Relaxed surfaces of BiScO3 (R-3)

Miller indices refer to the conventional cell with roughly a = 5.5 Å, c = 18.0 Å. A slab's termination, or an adsorbate's site, needn't be the most stable one. Unless it was free, the lattice is the bulk crystal's, which may come from another functional.

A (0001) slab with H2O added as an adsorbate (4 Bi, 2 H, 13 O and 4 Sc atoms), relaxed in r2SCAN with the first 6 atoms held:
23
Lattice="5.4126 0 0 -2.7063 4.6875 0 0 0 25.4626" pbc="T T F"
Bi -2.699 4.682 6.21
O -0.914 1.587 7.181
O 1.797 3.084 7.177
O -0.858 4.687 7.181
Sc 2.716 1.558 8.312
Sc 0.008 3.121 8.287
O 0.934 1.612 9.431
O -1.762 3.075 9.428
O 0.856 4.677 9.429
Bi -2.696 4.684 10.391
Bi -0.013 3.128 12.617
O 1.762 0.052 13.574
O 4.481 1.512 13.58
O 1.841 3.127 13.588
Sc 5.401 0 14.709
Sc 2.7 1.567 14.706
O 3.615 0.05 15.845
O 3.564 3.135 15.83
O 0.926 1.502 15.851
Bi -0.03 3.172 16.853
H 1.193 0.834 17.283
O 1.368 0.463 18.205
H 0.53 0.068 18.47

A (0001) slab with H2O added as an adsorbate (4 Bi, 2 H, 13 O and 4 Sc atoms), relaxed in r2SCAN with the first 6 atoms held:
23
Lattice="5.4126 0 0 -2.7063 4.6875 0 0 0 25.4626" pbc="T T F"
Bi -2.699 4.682 6.21
O -0.914 1.587 7.181
O 1.797 3.084 7.177
O -0.858 4.687 7.181
Sc 2.716 1.558 8.312
Sc 0.008 3.121 8.287
O 0.933 1.605 9.429
O -1.765 3.079 9.428
O 0.859 4.678 9.426
Bi -2.698 4.683 10.391
Bi 0.013 3.116 12.923
O 1.784 0.031 13.87
O 4.526 1.502 13.898
O 1.854 3.097 13.907
Sc 2.758 1.551 15.005
Sc 2.702 4.641 15.019
O 3.617 0.055 16.162
O 0.975 1.444 16.163
O 3.563 3.141 16.158
H 1.205 1.056 17.068
Bi -0.124 3.361 17.325
O 1.681 0.416 18.401
H 0.932 0.11 18.928

A (0001) slab with H2O added as an adsorbate (4 Bi, 2 H, 13 O and 4 Sc atoms), relaxed in r2SCAN with the first 6 atoms held:
23
Lattice="5.4126 0 0 -2.7063 4.6875 0 0 0 25.4626" pbc="T T F"
Bi -2.699 4.682 6.21
O -0.914 1.587 7.181
O 1.797 3.084 7.177
O -0.858 4.687 7.181
Sc 2.716 1.558 8.312
Sc 0.008 3.121 8.287
O 0.934 1.613 9.431
O -1.763 3.075 9.427
O 0.855 4.677 9.43
Bi -2.696 4.684 10.391
Bi -0.008 3.141 12.614
O 1.763 0.059 13.581
O 4.477 1.534 13.581
O 1.854 3.144 13.568
Sc -0.009 0.021 14.705
Sc 2.697 1.574 14.703
O 3.626 0.047 15.829
O 0.924 1.543 15.839
O 3.529 3.143 15.848
Bi 0.042 3.139 16.851
H 2.818 3.249 17.276
O 2.409 3.284 18.198
H 2.483 4.207 18.461

A (0001) slab (4 Bi, 12 O and 4 Sc atoms), relaxed in r2SCAN with the first 6 atoms held:
20
Lattice="5.4126 0 0 -2.7063 4.6875 0 0 0 25.4626" pbc="T T F"
Bi -2.699 4.682 6.21
O -0.914 1.587 7.181
O 1.797 3.084 7.177
O -0.858 4.687 7.181
Sc 2.716 1.558 8.312
Sc 0.008 3.121 8.287
O 0.934 1.614 9.433
O -1.761 3.073 9.428
O 0.854 4.676 9.431
Bi -2.696 4.684 10.392
Bi -0.006 3.126 12.576
O 1.765 0.048 13.539
O 4.482 1.508 13.535
O 1.857 3.133 13.536
Sc 5.409 0 14.678
Sc 2.701 1.565 14.659
O 3.619 0.037 15.79
O 0.918 1.535 15.786
O 3.567 3.123 15.788
Bi -0.004 3.127 16.758
